Relaxed structures from a DFT study of these cases:
- tetrakis(tert-butoxo)hafnium adsorbed on a full inhibitor layer of butanethiol (bound by BuSH → C4H9S* + ½ H2; 6.1 per nm²) on bare Cu(111)
- the reaction Hf(OtBu)4 → Hf(OtBu)3* + OtBu* (Hf(OtBu)4 = tetrakis(tert-butoxo)hafnium) at a full inhibitor layer of butanethiol (bound by BuSH → C4H9S* + ½ H2; 6.1 per nm²) on bare Cu(111)
- the reaction [C4H9S]* + Hf(OtBu)4 → OtBu* + [C4H9S]Hf(OtBu)3* (Hf(OtBu)4 = tetrakis(tert-butoxo)hafnium) at a full inhibitor layer of butanethiol (bound by BuSH → C4H9S* + ½ H2; 6.1 per nm²) on bare Cu(111)
- the reaction Hf(OtBu)4 → C16H35HfO4* + H* (by C-H scission; Hf(OtBu)4 = tetrakis(tert-butoxo)hafnium) at a full inhibitor layer of butanethiol (bound by BuSH → C4H9S* + ½ H2; 6.1 per nm²) on bare Cu(111)
- tetrakis(tert-butoxo)hafnium adsorbed on a full inhibitor layer of butanethiol (bound by BuSH → C4H9S* + ½ H2; 6.1 per nm²), less one molecule per cell, on bare Cu(111)
- the reaction Hf(OtBu)4 → C16H35HfO4* + H* (by C-H scission; Hf(OtBu)4 = tetrakis(tert-butoxo)hafnium) at a full inhibitor layer of butanethiol (bound by BuSH → C4H9S* + ½ H2; 6.1 per nm²), less one molecule per cell, on bare Cu(111)
- the reaction [C4H9S]* + Hf(OtBu)4 → OtBu* + [C4H9S]Hf(OtBu)3* (Hf(OtBu)4 = tetrakis(tert-butoxo)hafnium) at a full inhibitor layer of butanethiol (bound by BuSH → C4H9S* + ½ H2; 6.1 per nm²), less one molecule per cell, on bare Cu(111)
- the reaction Hf(OtBu)4 → Hf(OtBu)3* + OtBu* (Hf(OtBu)4 = tetrakis(tert-butoxo)hafnium) at a full inhibitor layer of butanethiol (bound by BuSH → C4H9S* + ½ H2; 6.1 per nm²), less one molecule per cell, on bare Cu(111)

They can include metastable forms and reference structures, such as a clean host or a free molecule. Learned potentials proposed many of the starting structures, and made any amorphous part.

A slab (C52Cu108H117HfO4S9), relaxed in r2SCAN+rVV10 with the first 54 atoms held:
291
Lattice="13.0813 0 0 -6.5407 11.3288 0 0 0 35" pbc="T T F"
Cu 2.907 0 6
Cu 7.267 0 6
Cu 11.628 0 6
Cu 0.727 1.259 6
Cu 5.087 1.259 6
Cu 9.448 1.259 6
Cu -1.454 2.518 6
Cu 2.907 2.518 6
Cu 7.267 2.518 6
Cu 0.727 3.776 6
Cu 5.087 3.776 6
Cu 9.448 3.776 6
Cu -1.454 5.035 6
Cu 2.907 5.035 6
Cu 7.267 5.035 6
Cu -3.634 6.294 6
Cu 0.727 6.294 6
Cu 5.087 6.294 6
Cu -1.454 7.553 6
Cu 2.907 7.553 6
Cu 7.267 7.553 6
Cu -3.634 8.811 6
Cu 0.727 8.811 6
Cu 5.087 8.811 6
Cu -5.814 10.07 6
Cu -1.453 10.07 6
Cu 2.907 10.07 6
Cu 1.454 0 8.056
Cu 5.814 0 8.056
Cu 10.174 0 8.056
Cu -0.727 1.259 8.056
Cu 3.634 1.259 8.056
Cu 7.994 1.259 8.056
Cu 1.454 2.518 8.056
Cu 5.814 2.518 8.056
Cu 10.174 2.518 8.056
Cu -0.727 3.776 8.056
Cu 3.634 3.776 8.056
Cu 7.994 3.776 8.056
Cu -2.907 5.035 8.056
Cu 1.454 5.035 8.056
Cu 5.814 5.035 8.056
Cu -0.727 6.294 8.056
Cu 3.634 6.294 8.056
Cu 7.994 6.294 8.056
Cu -2.907 7.553 8.056
Cu 1.454 7.553 8.056
Cu 5.814 7.553 8.056
Cu -5.087 8.811 8.056
Cu -0.727 8.811 8.056
Cu 3.634 8.811 8.056
Cu -2.907 10.07 8.056
Cu 1.454 10.07 8.056
Cu 5.814 10.07 8.056
Cu 10.895 1.235 10.139
Cu 2.181 1.261 10.147
Cu 6.529 1.26 10.126
Cu 0.01 2.507 10.101
Cu 8.721 2.499 10.099
Cu 4.378 2.554 10.115
Cu 10.912 3.745 10.09
Cu 2.191 3.77 10.097
Cu 6.544 3.759 10.104
Cu -0.014 5.013 10.121
Cu 4.347 5.05 10.128
Cu 8.736 5.015 10.102
Cu -2.183 6.305 10.111
Cu 2.176 6.293 10.08
Cu 6.51 6.278 10.072
Cu -0.027 7.528 10.099
Cu 4.353 7.52 10.14
Cu 8.694 7.516 10.116
Cu -2.198 8.807 10.106
Cu 2.162 8.803 10.078
Cu 6.506 8.776 10.117
Cu 4.357 10.048 10.118
Cu -4.357 10.086 10.09
Cu -0.026 10.08 10.091
Cu -2.181 11.319 10.119
Cu 2.187 11.295 10.107
Cu 6.537 11.31 10.078
Cu 5.088 1.293 12.147
Cu -1.438 2.549 12.147
Cu 2.957 2.613 12.145
Cu 0.739 3.699 12.138
Cu 9.465 3.693 12.117
Cu -1.448 5.043 12.13
Cu 7.341 5.039 12.06
Cu 2.904 5.08 12.124
Cu 0.692 6.354 12.131
Cu 2.816 7.547 12.092
Cu -3.7 8.794 12.097
Cu 0.69 8.828 12.07
Cu 7.278 9.998 12.097
Cu 5.116 11.243 12.148
Cu 0.71 11.276 12.117
Cu 0.741 1.203 12.155
Cu 9.472 1.201 12.157
Cu 7.253 2.559 12.167
Cu 5.115 3.899 12.196
Cu -3.641 6.376 12.171
Cu 7.208 7.485 12.168
Cu -1.458 7.568 12.208
Cu 5.141 8.779 12.182
Cu 2.893 10.026 12.183
Cu -1.462 10.087 12.203
Cu -3.661 11.238 12.186
S 5.843 5.636 13.594
S 3.541 1.276 13.885
S 8.03 1.345 13.92
S 12.301 1.284 13.922
S 1.373 5.035 13.868
S 10.117 5.04 13.864
S 3.723 8.662 13.906
S -1.517 8.84 14.1
H 0.646 8.027 14.868
H 0.577 9.8 14.85
H 7.171 4.148 14.967
H 4.2 10.743 14.986
H 5.415 0.406 15.127
C 6.753 5.146 15.124
H -1.105 5.938 15.104
C 0.026 8.894 15.12
H 0.933 2.361 15.22
H 3.207 5.79 15.228
H 7.591 5.845 15.194
C 4.693 1.2 15.329
H 9.176 2.957 15.294
H 3.031 4.021 15.271
C 2.491 4.971 15.336
C 3.752 9.815 15.347
H 1.036 0.601 15.354
H 9.946 1.369 15.373
C 0.35 1.45 15.381
C 8.987 1.886 15.411
H 5.228 2.153 15.35
C -1.885 5.216 15.355
H -1.418 4.239 15.503
H 6.156 8.239 15.492
H 2.711 10.001 15.611
H 6.404 9.952 15.679
C 6.032 9.064 16.203
H -3.083 6.675 16.349
H 5.145 4.409 16.354
C 5.908 5.196 16.384
H 5.367 6.149 16.433
C -2.709 5.663 16.545
C 4.549 9.248 16.508
H -3.103 11.288 16.54
H 7.897 0.513 16.644
C 3.909 0.948 16.602
H -1.129 2.364 16.644
H 0.896 4.316 16.622
H 9.489 5.023 16.647
C 1.676 5.087 16.61
H 1.148 6.048 16.611
C -0.362 8.894 16.588
H 11.983 0.615 16.727
C -0.455 1.5 16.666
C 8.213 1.562 16.67
H 3.093 1.675 16.68
H 7.289 2.149 16.695
H -0.964 8.003 16.798
H 4.111 8.297 16.84
H -1.019 9.749 16.786
H 7.907 8.631 17.224
H 1.5 8.093 17.329
H 1.421 9.84 17.346
H 4.433 9.945 17.353
H 7.377 4.123 17.535
C 6.855 8.814 17.459
C 0.831 8.937 17.537
C 6.775 5.034 17.63
H 5.654 0.38 17.736
H 7.488 5.864 17.675
H -0.945 6.112 17.712
C 4.782 1.033 17.85
H 1.101 2.424 17.835
H 3.062 4.005 17.847
H 3.319 5.735 17.835
H 9.916 1.176 17.92
C 0.42 1.57 17.914
C 9.023 1.81 17.939
H 5.182 2.05 17.94
H 9.389 2.845 17.949
C 2.537 4.969 17.862
C -1.925 5.645 17.857
H 1.057 0.679 17.963
H 6.484 7.948 18.015
H -1.718 4.605 18.143
H 6.811 9.675 18.136
H -2.869 7.404 18.696
H 5.263 4.153 18.922
C 5.98 4.978 18.924
C -2.68 6.362 18.968
C 0.4 8.92 18.996
H -2.912 10.969 19.048
C 4.021 0.66 19.114
H -1.082 2.555 19.131
C 1.732 5.098 19.148
H 5.42 5.903 19.09
H 7.853 0.502 19.215
C 8.213 1.535 19.198
C -0.411 1.694 19.185
H 7.337 2.186 19.246
H 0.949 4.336 19.2
H 9.43 5.894 19.153
H 1.243 6.074 19.207
H -0.174 8.02 19.231
H -0.24 9.777 19.223
H 12.049 0.806 19.338
H 3.17 1.33 19.269
H 1.258 8.958 19.671
H 6.643 4.84 19.786
H -2.127 6.357 19.911
H 4.659 0.72 19.998
H 2.365 4.988 20.032
H 8.798 1.703 20.103
H 0.22 1.82 20.067
H 10.218 4.014 20.612
H -5.363 11.096 20.576
H 6.07 9.214 20.79
H 6.035 2.793 21.027
H -0.631 5.108 21.052
S 7.863 7.677 21.062
H -3.991 10.423 21.437
H 10.673 2.563 21.52
H 4.721 4.892 21.453
H 2.533 1.594 21.637
C 10.238 3.563 21.606
H -0.815 10.445 21.623
C -4.938 10.953 21.576
C 6.609 8.9 21.688
H 0.028 8.899 21.809
H -0.079 3.675 21.927
H 9.212 3.48 21.975
C -0.602 4.628 22.032
Cu 7.261 5.847 21.956
H 4.948 1.852 22.064
C 5.849 2.471 22.053
C 1.855 0.976 22.23
H 5.917 8.355 22.33
C -0.28 9.807 22.329
H 0.919 1.528 22.354
H 6.695 1.86 22.378
C 7.191 10.102 22.408
H 3.591 4.007 22.494
C 4.538 4.557 22.479
C -2.015 4.414 22.561
H -0.029 5.261 22.713
O -2.641 5.69 22.658
H 0.612 10.339 22.668
H 6.34 10.723 22.72
C 5.707 3.692 22.964
O 6.918 4.411 22.965
Hf -3.565 7.313 22.977
O -2.318 8.767 22.973
H 4.434 5.438 23.119
H 2.294 0.858 23.224
H -5.397 9.783 23.336
H 4.346 0.022 23.512
C -1.185 9.449 23.499
H -1.507 2.817 23.927
C -1.997 3.793 23.951
H -0.169 7.597 23.953
C -1.678 10.698 24.216
H 10.063 3.664 24.313
C 5.44 3.236 24.401
H 4.54 2.619 24.468
C -0.472 8.511 24.469
H -1.452 4.434 24.647
H 6.125 6.555 24.617
O 8.607 7.378 24.64
H -0.845 11.256 24.647
H 6.29 2.656 24.766
H 0.418 8.984 24.887
H -2.37 10.426 25.016
H 5.318 4.105 25.052
H 7.888 4.907 25.178
H 6.199 8.219 25.248
H -1.138 8.244 25.293
C 6.396 7.17 25.479
C 7.874 6.969 25.792
C 8.177 5.498 26.05
H 9.244 5.365 26.241
H 5.775 6.877 26.328
H -4.949 8.899 26.728
H 7.623 5.138 26.92
C 8.319 7.848 26.954
H -3.694 7.718 27.136
H 7.778 7.585 27.865

A slab (C36Cu108H81OS8), relaxed in r2SCAN+rVV10 with the first 54 atoms held:
234
Lattice="13.0813 0 0 -6.5407 11.3288 0 0 0 35" pbc="T T F"
Cu 2.907 0 6
Cu 7.267 0 6
Cu 11.628 0 6
Cu 0.727 1.259 6
Cu 5.087 1.259 6
Cu 9.448 1.259 6
Cu -1.454 2.518 6
Cu 2.907 2.518 6
Cu 7.267 2.518 6
Cu 0.727 3.776 6
Cu 5.087 3.776 6
Cu 9.448 3.776 6
Cu -1.454 5.035 6
Cu 2.907 5.035 6
Cu 7.267 5.035 6
Cu -3.634 6.294 6
Cu 0.727 6.294 6
Cu 5.087 6.294 6
Cu -1.454 7.553 6
Cu 2.907 7.553 6
Cu 7.267 7.553 6
Cu -3.634 8.811 6
Cu 0.727 8.811 6
Cu 5.087 8.811 6
Cu -5.814 10.07 6
Cu -1.453 10.07 6
Cu 2.907 10.07 6
Cu 1.454 0 8.055
Cu 5.814 0 8.055
Cu 10.174 0 8.055
Cu -0.727 1.259 8.055
Cu 3.634 1.259 8.055
Cu 7.994 1.259 8.055
Cu 1.454 2.518 8.055
Cu 5.814 2.518 8.055
Cu 10.174 2.518 8.055
Cu -0.727 3.776 8.055
Cu 3.634 3.776 8.055
Cu 7.994 3.776 8.055
Cu -2.907 5.035 8.055
Cu 1.454 5.035 8.055
Cu 5.814 5.035 8.055
Cu -0.727 6.294 8.055
Cu 3.634 6.294 8.055
Cu 7.994 6.294 8.055
Cu -2.907 7.553 8.055
Cu 1.454 7.553 8.055
Cu 5.814 7.553 8.055
Cu -5.087 8.811 8.055
Cu -0.727 8.811 8.055
Cu 3.634 8.811 8.055
Cu -2.907 10.07 8.055
Cu 1.454 10.07 8.055
Cu 5.814 10.07 8.055
Cu 10.894 1.238 10.136
Cu 2.179 1.258 10.146
Cu 6.529 1.26 10.127
Cu 0.01 2.509 10.101
Cu 4.377 2.55 10.117
Cu 8.72 2.505 10.094
Cu 10.908 3.749 10.087
Cu 2.191 3.767 10.098
Cu 6.542 3.766 10.105
Cu -0.013 5.014 10.123
Cu 4.352 5.047 10.131
Cu 8.725 5.021 10.111
Cu -2.182 6.306 10.107
Cu 2.177 6.287 10.076
Cu 6.509 6.283 10.075
Cu -0.022 7.527 10.101
Cu 4.356 7.519 10.128
Cu 8.702 7.52 10.105
Cu -2.192 8.807 10.105
Cu 2.17 8.802 10.092
Cu 6.5 8.782 10.111
Cu 4.352 10.05 10.123
Cu -4.357 10.085 10.087
Cu -0.022 10.078 10.096
Cu -2.179 11.316 10.119
Cu 2.185 11.296 10.106
Cu 6.534 11.313 10.078
Cu 9.468 1.219 12.143
Cu 5.087 1.281 12.148
Cu -1.441 2.556 12.142
Cu 2.945 2.597 12.147
Cu 0.736 3.707 12.143
Cu 9.464 3.709 12.115
Cu -1.454 5.05 12.126
Cu 2.914 5.064 12.12
Cu 7.319 5.067 12.081
Cu 0.704 6.349 12.137
Cu 2.853 7.519 12.084
Cu 7.234 7.513 12.132
Cu -3.689 8.799 12.092
Cu 0.708 8.815 12.079
Cu 7.273 10.004 12.088
Cu 5.11 11.246 12.149
Cu 0.71 11.271 12.125
Cu 0.737 1.205 12.158
Cu 7.256 2.574 12.152
Cu 5.109 3.865 12.198
Cu -3.638 6.381 12.167
Cu -1.446 7.568 12.208
Cu 5.127 8.76 12.181
Cu 2.889 10.048 12.199
Cu -1.453 10.081 12.206
Cu -3.661 11.234 12.184
S 5.826 5.489 13.68
S 3.54 1.271 13.887
S 7.994 1.319 13.888
S 12.299 1.302 13.921
S 1.423 5.041 13.875
S 10.09 5.041 13.872
S 3.688 8.745 13.91
S -1.488 8.834 14.105
H 6.476 8.151 14.819
H 0.619 9.741 14.912
H 7.091 3.892 14.997
H 0.619 7.97 14.964
H 6.717 9.867 15.001
H -1.132 6 15.065
H 4.411 10.684 15.098
H 5.371 0.417 15.196
H 0.902 2.407 15.234
C 6.764 4.922 15.167
H 7.66 5.548 15.193
H 3.256 5.831 15.222
C 0.022 8.863 15.177
H 9.927 1.177 15.316
C 4.682 1.252 15.342
H 5.255 2.181 15.296
H 9.229 2.799 15.319
H 3.111 4.06 15.269
H -1.25 4.247 15.314
C 2.555 5 15.337
C -1.818 5.18 15.29
H 1.043 0.65 15.359
C 0.338 1.484 15.39
C 8.993 1.733 15.391
C 4.101 9.696 15.444
C 6.535 8.947 15.57
H -4.444 8.581 15.952
H 3.161 9.784 15.994
C 5.192 9.06 16.286
H 5.165 4.331 16.489
C 5.985 5.057 16.463
H 5.518 6.048 16.504
H -3.094 6.394 16.509
C 7.703 8.686 16.509
H 3.373 0.16 16.643
H 7.865 0.35 16.575
C 3.889 1.128 16.629
C 8.216 1.387 16.643
H 0.988 4.308 16.631
C 1.742 5.104 16.613
C -2.591 5.422 16.571
H 1.184 6.047 16.6
H 4.866 8.077 16.644
C -0.43 8.907 16.628
H 11.99 0.602 16.723
C -0.47 1.501 16.674
H 3.106 1.895 16.651
H 7.312 2.002 16.695
H -1.168 2.348 16.659
H 9.7 4.668 16.671
H -1.094 8.055 16.817
H -1.047 9.8 16.784
H 7.546 7.771 17.089
H -5.256 9.507 17.223
H 5.31 9.686 17.183
H 1.355 8.024 17.463
H 1.352 9.772 17.478
H 7.379 3.897 17.631
H 7.687 5.619 17.639
C 0.714 8.897 17.637
C 6.884 4.874 17.684
H -0.872 6.084 17.703
H 5.579 0.532 17.826
H 5.264 2.249 17.84
C -1.693 5.369 17.8
H 3.364 5.813 17.835
H 1.079 0.706 17.936
H 9.905 0.884 17.874
C 4.772 1.27 17.865
C 0.403 1.569 17.924
C 9.042 1.557 17.914
H 1.05 2.452 17.87
H 9.462 2.573 17.947
H 3.147 4.077 17.875
H -1.228 4.381 17.873
C 2.601 5.028 17.87
C 6.145 5.002 19.009
H 5.352 4.254 19.097
H 9.69 5.012 19.123
C -2.465 5.667 19.077
H 5.68 5.987 19.104
H -2.878 6.677 19.111
C 0.204 8.894 19.073
H 3.514 0.141 19.224
H 7.832 0.281 19.181
C 3.998 1.12 19.167
C 8.24 1.295 19.182
C -0.416 1.602 19.206
H -1.105 2.454 19.225
H 1.03 4.373 19.225
C 1.786 5.16 19.151
H 1.269 6.123 19.188
H 12.05 0.705 19.313
H 3.213 1.877 19.25
H 7.396 1.988 19.259
H -0.406 8.007 19.269
H -0.424 9.768 19.265
H 1.021 8.904 19.796
H 6.82 4.866 19.857
H 4.654 1.22 20.034
H 2.422 5.092 20.036
H -1.803 5.596 19.981
H 8.862 1.426 20.07
H 0.214 1.677 20.094
Cu 10.337 4.126 20.464
O 10.245 2.718 21.528
H 7.618 2.708 21.91
H 8.2 4.348 22.247
H 9.001 0.715 22.639
C 8.171 3.32 22.626
C 9.597 2.785 22.782
C 9.559 1.356 23.325
H -2.664 4.705 23.339
H 10.574 0.966 23.407
H 7.63 3.324 23.576
C 10.385 3.685 23.735
H -1.67 3.321 23.822
H 9.084 1.313 24.308
H 9.937 3.718 24.731

A molecule (C16H36HfO3S), relaxed in r2SCAN+rVV10:
57
C16H36HfO3S
C -2.544 3.976 0.469
C -2.922 2.836 -0.466
C -3.176 1.542 0.294
C -3.658 0.378 -0.56
S -2.496 -0.172 -1.881
H -2.33 4.895 -0.081
H -3.35 4.19 1.175
H -1.655 3.721 1.049
H -2.128 2.668 -1.199
H -3.819 3.099 -1.038
H -2.264 1.259 0.839
H -3.933 1.722 1.068
H -4.577 0.656 -1.081
H -3.881 -0.485 0.068
Hf -0.425 -0.458 -0.593
C -0.943 -0.096 3.243
C -0.576 -1.382 2.511
C -1.435 -2.547 2.988
C 0.908 -1.693 2.681
O -0.832 -1.196 1.126
H -2.002 0.128 3.104
H -0.746 -0.186 4.313
H -0.358 0.739 2.851
H -1.281 -2.733 4.053
H -2.49 -2.326 2.821
H -1.181 -3.452 2.435
H 1.169 -2.595 2.124
H 1.511 -0.864 2.303
H 1.159 -1.851 3.732
C 1.513 -2.82 -3.49
C 1.504 -2.72 -1.969
C 0.905 -3.974 -1.343
C 2.907 -2.461 -1.431
O 0.689 -1.613 -1.616
H 2.128 -3.66 -3.818
H 0.498 -2.963 -3.861
H 1.914 -1.903 -3.925
H -0.111 -4.127 -1.71
H 0.867 -3.869 -0.256
H 1.501 -4.855 -1.586
H 3.579 -3.283 -1.682
H 3.311 -1.541 -1.859
H 2.88 -2.356 -0.344
C 1.177 3.487 -0.176
C 1.578 2.081 -0.605
C 2.78 1.592 0.197
C 1.871 2.035 -2.102
O 0.486 1.213 -0.336
H 1.987 4.195 -0.361
H 0.295 3.811 -0.73
H 0.94 3.501 0.889
H 3.65 2.23 0.029
H 3.037 0.572 -0.096
H 2.547 1.599 1.264
H 2.702 2.694 -2.36
H 0.99 2.347 -2.665
H 2.13 1.016 -2.401

A slab (C48Cu108H108HfO4S8), relaxed in r2SCAN+rVV10 with the first 54 atoms held:
277
Lattice="13.0813 0 0 -6.5407 11.3288 0 0 0 35" pbc="T T F"
Cu 2.907 0 6
Cu 7.267 0 6
Cu 11.628 0 6
Cu 0.727 1.259 6
Cu 5.087 1.259 6
Cu 9.448 1.259 6
Cu -1.454 2.518 6
Cu 2.907 2.518 6
Cu 7.267 2.518 6
Cu 0.727 3.776 6
Cu 5.087 3.776 6
Cu 9.448 3.776 6
Cu -1.454 5.035 6
Cu 2.907 5.035 6
Cu 7.267 5.035 6
Cu -3.634 6.294 6
Cu 0.727 6.294 6
Cu 5.087 6.294 6
Cu -1.454 7.553 6
Cu 2.907 7.553 6
Cu 7.267 7.553 6
Cu -3.634 8.811 6
Cu 0.727 8.811 6
Cu 5.087 8.811 6
Cu -5.814 10.07 6
Cu -1.453 10.07 6
Cu 2.907 10.07 6
Cu 1.454 0 8.055
Cu 5.814 0 8.055
Cu 10.174 0 8.055
Cu -0.727 1.259 8.055
Cu 3.634 1.259 8.055
Cu 7.994 1.259 8.055
Cu 1.454 2.518 8.055
Cu 5.814 2.518 8.055
Cu 10.174 2.518 8.055
Cu -0.727 3.776 8.055
Cu 3.634 3.776 8.055
Cu 7.994 3.776 8.055
Cu -2.907 5.035 8.055
Cu 1.454 5.035 8.055
Cu 5.814 5.035 8.055
Cu -0.727 6.294 8.055
Cu 3.634 6.294 8.055
Cu 7.994 6.294 8.055
Cu -2.907 7.553 8.055
Cu 1.454 7.553 8.055
Cu 5.814 7.553 8.055
Cu -5.087 8.811 8.055
Cu -0.727 8.811 8.055
Cu 3.634 8.811 8.055
Cu -2.907 10.07 8.055
Cu 1.454 10.07 8.055
Cu 5.814 10.07 8.055
Cu 2.17 1.248 10.144
Cu 6.53 1.244 10.134
Cu 10.888 1.245 10.139
Cu -0.008 2.503 10.075
Cu 4.358 2.523 10.116
Cu 8.718 2.522 10.105
Cu 2.186 3.748 10.094
Cu 6.523 3.744 10.106
Cu 10.892 3.747 10.097
Cu -0.032 5.025 10.079
Cu 4.356 5.024 10.102
Cu 8.718 5.025 10.102
Cu -2.19 6.304 10.095
Cu 2.186 6.3 10.093
Cu 6.521 6.303 10.104
Cu -0.005 7.545 10.076
Cu 4.36 7.524 10.115
Cu 8.72 7.526 10.101
Cu -2.188 8.805 10.133
Cu 2.173 8.803 10.139
Cu 6.532 8.806 10.131
Cu -4.358 10.066 10.091
Cu 0.005 10.065 10.101
Cu 4.365 10.068 10.095
Cu -2.177 11.315 10.096
Cu 2.184 11.315 10.095
Cu 6.545 11.313 10.104
Cu 5.092 1.277 12.146
Cu -1.433 2.572 12.146
Cu 0.723 3.803 12.088
Cu -1.444 5.029 12.103
Cu 2.862 5.026 12.102
Cu 7.275 5.025 12.064
Cu 0.726 6.251 12.088
Cu -1.43 7.486 12.149
Cu -3.618 8.788 12.136
Cu 5.094 8.776 12.138
Cu -5.804 10.116 12.14
Cu -1.439 10.116 12.145
Cu 2.916 10.118 12.135
Cu -3.629 11.265 12.139
Cu 0.738 11.263 12.142
Cu 0.721 1.287 12.162
Cu 9.455 1.27 12.151
Cu 2.872 2.595 12.19
Cu 7.267 2.582 12.16
Cu 5.087 3.778 12.205
Cu 9.469 3.757 12.179
Cu -3.611 6.3 12.178
Cu 5.089 6.273 12.208
Cu 2.876 7.456 12.185
Cu 7.265 7.468 12.153
Cu 0.729 8.768 12.154
Cu 5.1 11.265 12.154
S 3.575 1.232 13.888
S 7.918 1.262 13.899
S 12.244 1.264 13.925
S -0.804 8.79 13.921
S 3.573 8.815 13.882
S 7.944 8.775 13.881
S 9.927 5.034 14.031
S 4.954 5.022 14.109
H -0.974 4.184 14.682
H -1.029 5.959 14.748
H 7.104 4.117 14.776
H 7.115 5.886 14.787
C -1.574 5.043 14.997
C 6.532 5.004 15.068
H 1.023 0.459 15.231
H 5.416 0.489 15.243
H -3.504 7.675 15.247
H 5.245 7.784 15.249
H -3.259 9.433 15.232
H 1.073 9.511 15.25
H 5.443 9.548 15.205
H 9.784 0.586 15.263
H 0.899 2.221 15.3
H 5.199 2.25 15.317
H 9.518 2.339 15.322
H 0.918 7.75 15.256
C -4.007 8.643 15.337
C 4.719 8.739 15.33
C 0.328 1.291 15.367
C 4.681 1.288 15.369
C 9.025 1.363 15.379
C 0.363 8.687 15.358
C -1.893 4.97 16.476
H 3.329 0.183 16.613
H 7.71 0.221 16.628
C 3.877 1.133 16.645
C 6.249 4.997 16.558
H 7.49 8.015 16.645
C -4.794 8.767 16.625
C 3.939 8.858 16.624
H 3.379 9.803 16.623
H 12.052 0.249 16.657
C -0.45 1.181 16.666
C 8.217 1.193 16.651
H 3.12 1.923 16.7
H 7.423 1.948 16.688
H 11.897 1.993 16.729
H 10.575 4.083 16.671
H -1.153 7.954 16.693
H 3.192 8.058 16.673
C -0.414 8.763 16.658
H -5.294 9.743 16.653
H -0.986 9.699 16.679
H 5.639 4.123 16.817
H -2.509 5.831 16.763
H 5.642 5.873 16.819
H -0.021 4.072 17.027
H 8.135 4.12 17.105
H 8.141 5.864 17.093
H -0.039 5.816 17.177
C -0.643 4.916 17.344
C 7.535 4.996 17.377
H 1.221 0.426 17.788
H 5.558 0.433 17.793
H 9.895 0.562 17.843
H -3.08 9.326 17.8
H 1.242 9.482 17.829
H 5.629 9.547 17.771
C 0.459 1.206 17.891
C 4.753 1.169 17.895
C 9.076 1.287 17.909
H 1.006 2.155 17.928
H -3.448 7.617 17.853
H 1.045 7.746 17.878
H 5.342 7.827 17.888
C -3.909 8.612 17.857
C 0.487 8.691 17.888
C 4.835 8.798 17.857
H 5.25 2.144 17.962
H 9.554 2.274 17.953
H 1.989 4.902 18.357
H 3.389 3.825 18.485
H 3.614 5.578 18.568
C -1.004 4.776 18.814
C 2.951 4.756 18.852
C 7.276 5.007 18.876
H -1.672 3.924 18.957
C 4.056 9.012 19.148
H -3.048 11.243 19.134
H 7.783 0.069 19.156
H 12.22 0.071 19.194
C 3.972 0.897 19.175
C -0.297 1.008 19.197
C 8.272 1.046 19.18
H 6.711 4.122 19.183
H -1.535 5.662 19.177
H 6.685 5.882 19.163
H 7.582 8.106 19.245
H 3.246 8.285 19.233
C -4.678 8.821 19.153
C -0.291 8.815 19.191
H -5.111 9.824 19.186
H -0.839 9.761 19.235
H 3.602 10.006 19.175
H 3.186 1.638 19.339
H 7.49 1.801 19.297
H -1.022 8.008 19.29
H -1.005 1.821 19.376
H -0.133 4.612 19.449
H 8.206 5.027 19.449
H 0.391 0.965 20.046
H -4.034 8.707 20.027
H 4.697 8.914 20.028
H 4.626 0.908 20.051
H 8.904 1.08 20.069
H 0.372 8.773 20.058
H 1.23 6.227 20.343
C 2.772 4.702 20.366
H 9.998 3.207 20.553
H 4.541 3.507 20.706
O 1.895 3.624 20.682
H 4.824 5.253 20.823
H 2.84 6.84 20.755
C 2.153 6.001 20.881
C 4.115 4.453 21.049
H 7.085 10.106 21.233
H 10.137 4.74 21.423
C 9.889 3.683 21.529
H -3.514 10.616 21.502
H 10.762 1.06 21.662
H 8.846 3.594 21.84
H 1.924 5.909 21.946
O -0.925 3.225 22.116
H 3.981 4.405 22.132
Hf 0.972 2.889 22.239
C 6.98 10.11 22.317
O 1.296 1.005 22.44
C 10.821 3.03 22.544
C 10.556 1.529 22.627
H 5.975 10.456 22.565
C -3.647 10.576 22.584
H 7.095 9.086 22.68
H 9.52 1.323 22.903
H -3.461 9.555 22.923
C -5.058 11.027 22.949
H -2.911 11.238 23.046
H 11.212 1.073 23.373
O 1.648 3.776 23.792
C 10.656 3.681 23.915
H -2.195 4.746 23.852
H 3.128 5.931 24.2
H 9.635 3.566 24.286
H 4.189 3.678 24.51
C -5.238 11.07 24.464
H -1.741 3.222 24.632
H 0.296 0.087 24.712
H 1.469 6.219 24.748
H 2.025 0.427 24.91
H -5.094 10.081 24.903
C 2.159 4.194 25.042
C 2.4 5.699 24.979
H 3.294 2.374 25.305
C 3.468 3.452 25.297
H 0.191 4.375 25.909
H 2.781 6.072 25.931
H 0.936 2.781 26.123
C 1.128 3.857 26.115
H 3.9 3.741 26.257
H 1.481 4.154 27.104
